Relaxed structures: R3m InSe(0001) on F-43m InP(111)B

4 cells of InSe(0001) on 4 of InP(111)B, with [2-1-10] along [10-1]; the film is strained by +3.5% and +3.5% in the plane and −2.4% along its normal. The learned potential PET-MAD placed the film on the substrate, for up to three pairs of terminations. DFT then relaxed up to 6 Å on each side of the interface, with the rest of the substrate held and the rest of the film rigid, and the same atoms of each slab alone.

The interface (52 In, 28 P and 24 Se atoms), relaxed in r2SCAN+rVV10:
104
Lattice="8.3241 0 0 -4.162 7.2089 0 0 0 61.44" pbc="T T F"
P -2.079 6.01 6.98
In -2.077 3.839 8.548
In -3.952 7.098 8.554
In -0.203 7.091 8.555
P 6.247 1.202 9.137
In 2.088 3.614 9.439
P 2.087 1.191 9.729
P -0.014 4.817 9.728
P 4.189 4.822 9.729
In 6.242 1.203 11.918
In 2.081 1.203 12.254
In 0.002 4.806 12.254
In 4.161 4.806 12.255
P 0 2.403 13.014
P 4.162 2.403 13.014
P -2.081 6.007 13.014
P 2.081 6.007 13.014
In 0 2.403 15.563
In 4.162 2.403 15.563
In -2.081 6.007 15.563
In 2.081 6.007 15.563
P 0 0 16.412
P 4.162 0 16.412
P -2.081 3.604 16.412
P 2.081 3.604 16.412
In 0 0 18.961
In 4.162 0 18.961
In -2.081 3.604 18.961
In 2.081 3.604 18.961
P 2.081 1.202 19.811
P 6.243 1.202 19.811
P 0 4.806 19.811
P 4.162 4.806 19.811
In 2.081 1.202 22.359
In 6.243 1.202 22.359
In 0 4.806 22.359
In 4.162 4.806 22.359
P 0 2.403 23.209
P 4.162 2.403 23.209
P -2.081 6.007 23.209
P 2.081 6.007 23.209
In -0.008 2.376 25.755
In 4.154 2.401 25.768
In -2.103 6.012 25.755
In 2.093 6.014 25.755
P -2.054 3.617 26.613
P 2.039 3.619 26.611
P -0.004 7.167 26.61
P 4.158 7.202 26.573
In 4.151 0.452 29.118
In 2.471 3.362 29.116
In 5.833 3.362 29.119
In 4.155 7.196 29.121
P 2.007 1.156 30.197
P 6.301 1.15 30.196
P 4.15 4.867 30.196
Se -0.008 2.408 32.86
Se 4.155 2.38 32.874
Se -2.056 5.966 32.856
Se 2.047 5.969 32.859
In 4.16 7.181 34.001
In 2.083 3.575 34.058
In 6.227 3.574 34.059
In -0.006 7.196 34.059
In 2.074 3.578 36.842
In 6.235 3.579 36.843
In -0.008 7.184 36.843
In 4.156 7.183 36.822
Se -0.008 2.378 38.023
Se 4.154 2.378 38.023
Se -2.089 5.982 38.023
Se 2.073 5.982 38.023
Se 2.07 1.177 41.069
Se 6.232 1.177 41.069
Se -0.011 4.782 41.069
Se 4.151 4.782 41.069
In -0.01 2.379 42.263
In 4.152 2.379 42.263
In -2.091 5.983 42.263
In 2.071 5.983 42.263
In -0.009 2.378 45.057
In 4.154 2.378 45.057
In -2.09 5.983 45.057
In 2.073 5.983 45.057
Se 2.073 1.176 46.25
Se 6.235 1.176 46.25
Se -0.008 4.781 46.25
Se 4.154 4.781 46.25
Se 2.07 3.58 49.296
Se 6.232 3.58 49.296
Se -0.011 7.185 49.296
Se 4.151 7.185 49.296
In 2.071 1.177 50.49
In 6.233 1.177 50.49
In -0.01 4.782 50.49
In 4.152 4.782 50.49
In 2.066 1.186 53.291
In 6.228 1.186 53.291
In -0.015 4.79 53.291
In 4.147 4.79 53.291
Se 2.067 3.588 54.486
Se 6.229 3.588 54.486
Se -0.014 7.193 54.486
Se 4.148 7.193 54.486

The strained slab of R3m InSe(0001) alone (24 In and 24 Se atoms), relaxed in r2SCAN+rVV10:
48
Lattice="8.3241 0 0 -4.162 7.2089 0 0 0 35.84" pbc="T T F"
Se 0.003 2.367 7.099
Se 4.165 2.366 7.099
Se -2.078 5.971 7.098
Se 2.085 5.972 7.099
In 2.085 3.568 8.293
In 6.247 3.568 8.293
In 0.004 7.172 8.293
In 4.166 7.173 8.293
In 2.075 3.574 11.091
In 6.237 3.574 11.091
In -0.006 7.179 11.091
In 4.156 7.179 11.091
Se -0.006 2.373 12.279
Se 4.156 2.373 12.279
Se -2.087 5.977 12.279
Se 2.075 5.977 12.279
Se 2.072 1.172 15.325
Se 6.234 1.172 15.325
Se -0.008 4.776 15.325
Se 4.153 4.776 15.325
In -0.008 2.373 16.519
In 4.154 2.373 16.519
In -2.089 5.978 16.519
In 2.073 5.978 16.519
In -0.006 2.373 19.313
In 4.156 2.373 19.313
In -2.087 5.977 19.313
In 2.075 5.977 19.313
Se 2.075 1.171 20.506
Se 6.237 1.171 20.506
Se -0.006 4.775 20.506
Se 4.156 4.775 20.506
Se 2.072 3.575 23.552
Se 6.234 3.575 23.552
Se -0.009 7.179 23.552
Se 4.153 7.179 23.552
In 2.073 1.172 24.746
In 6.235 1.172 24.746
In -0.008 4.776 24.746
In 4.154 4.776 24.746
In 2.068 1.18 27.547
In 6.23 1.18 27.547
In -0.013 4.785 27.547
In 4.149 4.785 27.547
Se 2.069 3.583 28.742
Se 6.231 3.583 28.742
Se -0.012 7.188 28.742
Se 4.15 7.188 28.742
